CaMn2NAs (Cmcm)

This crystal was modelled from CaMn2NP (Cmcm; itself a constructed crystal) by replacing P by As.

The geometry is from PBEsol (our DFT code, 420 eV cutoff) under symmetry constraints. Single-point runs followed with the hybrid HSE06 (VASP). Values from the machine-learned potential PET-OMat-S follow a separate relaxation.

Computing times, on virtual CPUs of a shared AMD EPYC server
Method | k-points | One run
PBEsol (our DFT code) | 9×9×5 | 89 s on 1 CPU
mBEEF (VASP) | 9×9×5 | not given
r2SCAN (our DFT code) | 9×9×5 | 47 s on 2 CPUs
HSE06 (VASP) | 5×5×3 | not given
PET-OMat-S | n/a | under 1 s on 1 CPU
PBEsol+DMFT (w2dynamics) | 10×10×6 | not given
One run is the wall time to compute the 10-atom cell from scratch, at fixed geometry with those k-points, plus any analysis of its bands, orbitals and charges, which differs between methods. DMFT's k-points and times are for primitive cells, which can have fewer atoms, and one run covers its bands and all the iterations of its loop.

The formation energy's elemental references include antiferromagnetic fcc Mn. The density of states is a broadened average over interpolated bands, and can be 20% or more from the value at the Fermi level itself. Bulk CaMn2NAs was computed with parallel spins. At its relaxed geometry under PBEsol, the lower of two antiparallel starts ends about 40 meV per magnetic atom lower, so the moment, gap and stability given are not the ground state's.

The crystal is orthorhombic (Cmcm). Its primitive cell in extended XYZ format, in Å:
10
Lattice="1.824 -5.2315 0 1.824 5.2315 0 0 0 6.9877" pbc="T T T"
N 0 0 0
N 0 0 3.494
As 1.824 2.452 1.747
As 1.824 -2.452 5.241
Ca 1.824 -0.433 1.747
Ca 1.824 0.433 5.241
Mn 1.824 -3.516 0.378
Mn 1.824 3.516 6.61
Mn 1.824 3.516 3.872
Mn 1.824 -3.516 3.116

At 0 K, PBEsol finds no imaginary vibration at the zone centre.

Formation energy (eV/atom): PBEsol gives −0.717, PET-OMat-S gives −0.674
Spin moment per atom (μB): PBEsol gives 0.45, HSE06 gives 1.29
Volume per atom (Å³): PBEsol gives 13.34, PET-OMat-S gives 14.04
Bulk modulus (GPa): PBEsol gives 150, PET-OMat-S gives 118
Density of states within 0.4 eV of E_F (states/eV per atom): PBEsol gives 0.68

It has no band gap in PBEsol, and the states at the Fermi level are mainly Mn d. The hybrid HISS in our DFT code has no result, as it relaxes the crystal to another structure. The hybrid HSE06 in our DFT code has no result, as it relaxes the crystal to another structure. Dynamical mean-field theory (PBEsol+DMFT in w2dynamics; U = 6.8 eV and J = 0.76 eV on Mn d; a static U of 2 eV on As p and 6 eV on N p) describes the paramagnet at 600 K. Such results depend on U and J, and some true Mott insulators stay metals. The paramagnet is a metal whose quasiparticles are damped, so its mass enhancement is rough. It has a mass enhancement of 3.2 and unscreened d moments of up to 1.5 μB.